Relaxed crystal structures

TlInF4 (Cmcm), relaxed in HSE06:
{"group": "Cmcm", "cell": {"a": 4.22, "b": 16.914, "c": 6.375}, "sites": [["Tl", "4c", 0, 0.3157, 0.25], ["In", "4c", 0, 0.081, 0.25], ["F", "4a", 0, 0, 0], ["F", "4c", 0, 0.574, 0.25], ["F", "8f", 0, 0.17, 0.032]]}

In2ThF6 (P1), relaxed in HSE06:
{"group": "P1", "cell": {"a": 7.987, "b": 7.592, "c": 3.84, "alpha": 90.23, "beta": 92.29, "gamma": 130.22}, "sites": [["Th", "1a", 0, 0, 0], ["In", "1a", 0.4039, 0.693, 0.4121], ["In", "1a", 0.6958, 0.38, 0.4616], ["F", "1a", 0.6788, -0.0655, -0.0238], ["F", "1a", -0.0801, 0.6477, -0.0083], ["F", "1a", 0.3344, 0.3533, 0.0395], ["F", "1a", 0.1757, -0.0032, 0.5161], ["F", "1a", 0.0037, 0.1903, 0.5034], ["F", "1a", 0.7456, 0.7355, 0.4786]]}

TlIn2F7 (Cmmm), relaxed in HSE06:
{"group": "Cmmm", "cell": {"a": 11.13, "b": 6.693, "c": 4.179}, "sites": [["Tl", "2c", 0.5, 0, 0.5], ["In", "4g", 0.1908, 0, 0], ["F", "2a", 0, 0, 0], ["F", "4h", 0.199, 0, 0.5], ["F", "8p", 0.3526, 0.1892, 0]]}

InThF7 (C2), relaxed in HSE06:
{"group": "C2", "cell": {"a": 6.475, "b": 9.155, "c": 4.545, "beta": 90.19}, "sites": [["In", "2a", 0, 0, 0], ["Th", "2b", 0, 0.3783, 0.5], ["F", "2a", 0, 0.45, 0], ["F", "4c", 0.1193, 0.1834, 0.7628], ["F", "4c", 0.1747, 0.8498, 0.7638], ["F", "4c", 0.2215, 0.0144, 0.3273]]}

InHfF7 (Amm2), relaxed in HSE06:
{"group": "Amm2", "cell": {"a": 4.139, "b": 6.644, "c": 10.649}, "sites": [["In", "2a", 0, 0, 0.195], ["Hf", "2a", 0, 0, 0.8024], ["F", "2a", 0, 0, -0.0062], ["F", "2b", 0.5, 0, 0.1939], ["F", "2b", 0.5, 0, 0.8028], ["F", "4d", 0, 0.2013, 0.3544], ["F", "4d", 0, 0.184, 0.6474]]}

InThF7 (Pmmm), relaxed in HSE06:
{"group": "Pmmm", "cell": {"a": 6.613, "b": 5.743, "c": 4.067}, "sites": [["Th", "1a", 0, 0, 0], ["In", "1f", 0.5, 0.5, 0], ["F", "1h", 0.5, 0.5, 0.5], ["F", "2n", 0, 0.21, 0.5], ["F", "4y", 0.2789, 0.2423, 0]]}

TlInF4 (Pmma), relaxed in HSE06:
{"group": "Pmma", "cell": {"a": 6.811, "b": 4.176, "c": 7.248}, "sites": [["Tl", "2f", 0.25, 0.5, 0.6255], ["In", "2e", 0.25, 0, 0.0892], ["F", "2f", 0.25, 0.5, 0.0724], ["F", "2e", 0.25, 0, 0.3734], ["F", "4i", 0.0632, 0, 0.8433]]}

HgInF5 (Pmmm), relaxed in HSE06:
{"group": "Pmmm", "cell": {"a": 4.132, "b": 6.958, "c": 4.189}, "sites": [["In", "1a", 0, 0, 0], ["Hg", "1f", 0.5, 0.5, 0], ["F", "1b", 0.5, 0, 0], ["F", "1c", 0, 0, 0.5], ["F", "1h", 0.5, 0.5, 0.5], ["F", "2m", 0, 0.2955, 0]]}
